Relaxed structures: Fd-3m C(100) on R-3 MgTiO3(10-14)

6 cells of C(100) on 1 of MgTiO3(10-14), with [011] along [1-210]; the film is strained by +0.2% and −1.7% in the plane and +0.2% along its normal. The learned potential PET-MAD placed the film on the substrate, for up to three pairs of terminations. DFT then relaxed up to 6 Å on each side of the interface, with the rest of the substrate held and the rest of the film rigid, and the same atoms of each slab alone.

The interface (C96H12Mg14O42Ti14), relaxed in r2SCAN+rVV10:
178
Lattice="5.0446 0 0 0 7.4233 0 0 0 48" pbc="T T F"
O 1.511 0.132 6.939
O 4.233 1.174 7.589
O 0.624 4.9 7.614
Ti 0.158 6.671 7.915
Mg 0.089 2.909 8.058
Ti 2.603 0.723 8.237
Mg 2.415 4.56 8.501
O 1.931 2.525 8.612
O 3.389 6.304 8.553
O 1.003 7.198 9.437
O 4.057 3.638 9.581
O 3.237 0.958 10.313
O 1.683 4.57 10.384
Ti 2.542 2.631 10.623
Mg 2.542 6.423 10.63
Mg 0.012 0.454 11.074
Ti 0.001 4.191 11.077
O 0.852 2.289 11.341
O 4.348 5.884 11.401
O 3.515 3.225 12.113
O 1.538 7.025 12.294
O 4.203 0.549 13.042
O 0.697 4.377 13.029
Mg 0 2.377 13.345
Ti 0 6.082 13.353
Ti 2.522 0.181 13.775
Mg 2.522 3.886 13.783
O 1.826 1.886 14.099
O 3.364 5.715 14.086
O 0.984 6.661 14.834
O 4.061 3.03 15.002
O 3.219 0.382 15.738
O 1.681 3.977 15.75
Ti 2.522 2.087 16.061
Mg 2.522 5.805 16.053
Ti 0 3.61 16.483
Mg 0 7.314 16.491
O 0.842 1.719 16.794
O 4.348 5.314 16.807
O 3.506 2.666 17.542
O 1.538 6.458 17.711
O 0.697 3.81 18.446
O 4.203 7.405 18.458
Mg 0 1.81 18.761
Ti 0 5.515 18.77
Mg 2.522 3.319 19.199
Ti 2.522 7.038 19.191
O 1.826 1.319 19.515
O 3.364 5.147 19.502
O 0.979 6.082 20.252
O 4.035 2.463 20.411
O 1.674 3.426 21.164
O 3.209 7.238 21.168
Ti 2.524 1.515 21.477
Mg 2.519 5.253 21.507
Ti 0.007 3.046 21.875
Mg 5.039 6.734 21.902
O 0.801 1.143 22.093
O 4.33 4.751 22.287
O 3.491 2.145 22.947
O 1.607 5.806 23.221
O 0.617 3.167 23.779
O 4.345 6.784 23.946
Mg 0.04 1.2 24.042
Ti 0.128 5.018 24.106
Mg 2.448 2.893 24.547
O 1.902 0.93 24.622
Ti 2.52 6.729 24.893
O 3.898 4.561 25.475
O 1.517 4.84 25.524
C 3.539 4.629 26.83
C 3.505 7.087 26.801
C 3.443 2.177 26.909
C 1.895 4.671 26.855
C 1.915 7.07 26.864
C 2.026 2.161 26.979
C 1.532 0.898 27.601
C 3.879 0.909 27.602
C 1.528 3.412 27.634
C 3.904 5.874 27.629
C 3.887 3.412 27.652
C 1.559 5.873 27.698
C 0.19 0.92 28.422
C 0.191 3.397 28.452
C 0.199 5.872 28.463
C 2.725 0.914 28.649
C 2.72 3.429 28.667
C 2.739 5.861 28.661
C 0.193 2.155 29.375
C 0.195 4.637 29.393
C 0.197 7.111 29.382
C 2.715 2.163 29.492
C 2.723 4.643 29.523
C 2.724 7.108 29.501
C 1.443 2.161 30.332
C 3.99 2.162 30.332
C 1.446 4.635 30.344
C 3.995 4.634 30.347
C 1.449 7.112 30.337
C 3.995 7.113 30.338
C 1.459 0.925 31.229
C 3.981 0.925 31.229
C 1.459 3.399 31.229
C 3.981 3.399 31.229
C 1.459 5.873 31.229
C 3.981 5.873 31.229
C 0.198 0.925 32.12
C 2.72 0.925 32.12
C 0.198 3.399 32.12
C 2.72 3.399 32.12
C 0.198 5.873 32.12
C 2.72 5.873 32.12
C 0.198 2.162 33.012
C 2.72 2.162 33.012
C 0.198 4.636 33.012
C 2.72 4.636 33.012
C 0.198 7.111 33.012
C 2.72 7.111 33.012
C 1.459 2.162 33.903
C 3.981 2.162 33.903
C 1.459 4.636 33.903
C 3.981 4.636 33.903
C 1.459 7.111 33.903
C 3.981 7.111 33.903
C 1.459 0.925 34.795
C 3.981 0.925 34.795
C 1.459 3.399 34.795
C 3.981 3.399 34.795
C 1.459 5.873 34.795
C 3.981 5.873 34.795
C 0.198 0.925 35.686
C 2.72 0.925 35.686
C 0.198 3.399 35.686
C 2.72 3.399 35.686
C 0.198 5.873 35.686
C 2.72 5.873 35.686
C 0.198 2.162 36.574
C 2.72 2.162 36.574
C 0.198 4.636 36.574
C 2.72 4.636 36.574
C 0.198 7.111 36.574
C 2.72 7.111 36.574
C 1.459 2.162 37.463
C 3.982 2.162 37.463
C 1.459 4.636 37.463
C 3.982 4.636 37.463
C 1.459 7.111 37.463
C 3.982 7.111 37.463
C 1.458 0.925 38.349
C 3.98 0.925 38.349
C 1.458 3.399 38.349
C 3.98 3.399 38.349
C 1.458 5.873 38.349
C 3.98 5.873 38.349
C 0.193 0.925 39.248
C 2.715 0.925 39.248
C 0.193 3.399 39.248
C 2.715 3.399 39.248
C 0.193 5.874 39.248
C 2.715 5.874 39.248
C 0.348 2.162 40.087
C 2.87 2.162 40.087
C 0.348 4.637 40.087
C 2.87 4.637 40.087
C 0.348 7.111 40.087
C 2.87 7.111 40.087
H 1.35 2.159 40.351
H 3.873 2.159 40.351
H 1.35 4.633 40.351
H 3.873 4.633 40.351
H 1.35 7.107 40.351
H 3.873 7.107 40.351
H 2.464 2.163 41.099
H 4.986 2.163 41.099
H 2.464 4.638 41.099
H 4.986 4.638 41.099
H 2.464 7.112 41.099
H 4.986 7.112 41.099

The strained slab of Fd-3m C(100) alone (C96H12), relaxed in r2SCAN+rVV10:
108
Lattice="5.0446 0 0 0 7.4233 0 0 0 28" pbc="T T F"
C 2.024 2.174 6.897
C 3.399 2.174 6.899
C 2.023 4.645 6.901
C 3.399 4.646 6.898
C 2.028 7.124 6.9
C 3.405 7.12 6.9
C 1.546 0.937 7.586
C 3.881 0.936 7.583
C 1.543 3.408 7.587
C 3.88 3.41 7.587
C 1.545 5.886 7.584
C 3.883 5.881 7.586
C 0.191 0.933 8.386
C 0.19 3.411 8.389
C 0.192 5.885 8.388
C 2.716 0.933 8.649
C 2.712 5.884 8.649
C 2.712 3.408 8.651
C 0.189 2.171 9.336
C 0.189 4.648 9.337
C 0.188 7.121 9.339
C 2.711 2.17 9.486
C 2.713 4.647 9.486
C 2.711 7.12 9.486
C 1.436 2.172 10.306
C 3.987 2.172 10.306
C 1.438 4.647 10.306
C 3.987 4.646 10.308
C 1.437 7.121 10.307
C 3.985 7.122 10.307
C 1.451 0.935 11.198
C 3.973 0.935 11.198
C 1.451 3.409 11.198
C 3.973 3.409 11.198
C 1.451 5.884 11.198
C 3.973 5.884 11.198
C 0.189 0.935 12.089
C 2.712 0.935 12.089
C 0.189 3.409 12.089
C 2.712 3.409 12.089
C 0.189 5.884 12.089
C 2.712 5.884 12.089
C 0.189 2.172 12.981
C 2.712 2.172 12.981
C 0.189 4.647 12.981
C 2.712 4.647 12.981
C 0.189 7.121 12.981
C 2.712 7.121 12.981
C 1.451 2.172 13.872
C 3.973 2.172 13.872
C 1.451 4.647 13.872
C 3.973 4.647 13.872
C 1.451 7.121 13.872
C 3.973 7.121 13.872
C 1.451 0.935 14.764
C 3.973 0.935 14.764
C 1.451 3.409 14.764
C 3.973 3.409 14.764
C 1.451 5.884 14.764
C 3.973 5.884 14.764
C 0.189 0.935 15.655
C 2.712 0.935 15.655
C 0.189 3.409 15.655
C 2.712 3.409 15.655
C 0.189 5.884 15.655
C 2.712 5.884 15.655
C 0.19 2.172 16.544
C 2.712 2.172 16.544
C 0.19 4.647 16.544
C 2.712 4.647 16.544
C 0.19 7.121 16.544
C 2.712 7.121 16.544
C 1.451 2.172 17.432
C 3.974 2.172 17.432
C 1.451 4.647 17.432
C 3.974 4.647 17.432
C 1.451 7.121 17.432
C 3.974 7.121 17.432
C 1.449 0.935 18.318
C 3.972 0.935 18.318
C 1.449 3.409 18.318
C 3.972 3.409 18.318
C 1.449 5.884 18.318
C 3.972 5.884 18.318
C 0.185 0.935 19.217
C 2.707 0.935 19.217
C 0.185 3.41 19.217
C 2.707 3.41 19.217
C 0.185 5.884 19.217
C 2.707 5.884 19.217
C 0.34 2.173 20.056
C 2.862 2.173 20.056
C 0.34 4.647 20.056
C 2.862 4.647 20.056
C 0.34 7.122 20.056
C 2.862 7.122 20.056
H 1.342 2.169 20.32
H 3.864 2.169 20.32
H 1.342 4.643 20.32
H 3.864 4.643 20.32
H 1.342 7.118 20.32
H 3.864 7.118 20.32
H 2.456 2.174 21.068
H 4.978 2.174 21.068
H 2.456 4.648 21.068
H 4.978 4.648 21.068
H 2.456 7.122 21.068
H 4.978 7.122 21.068
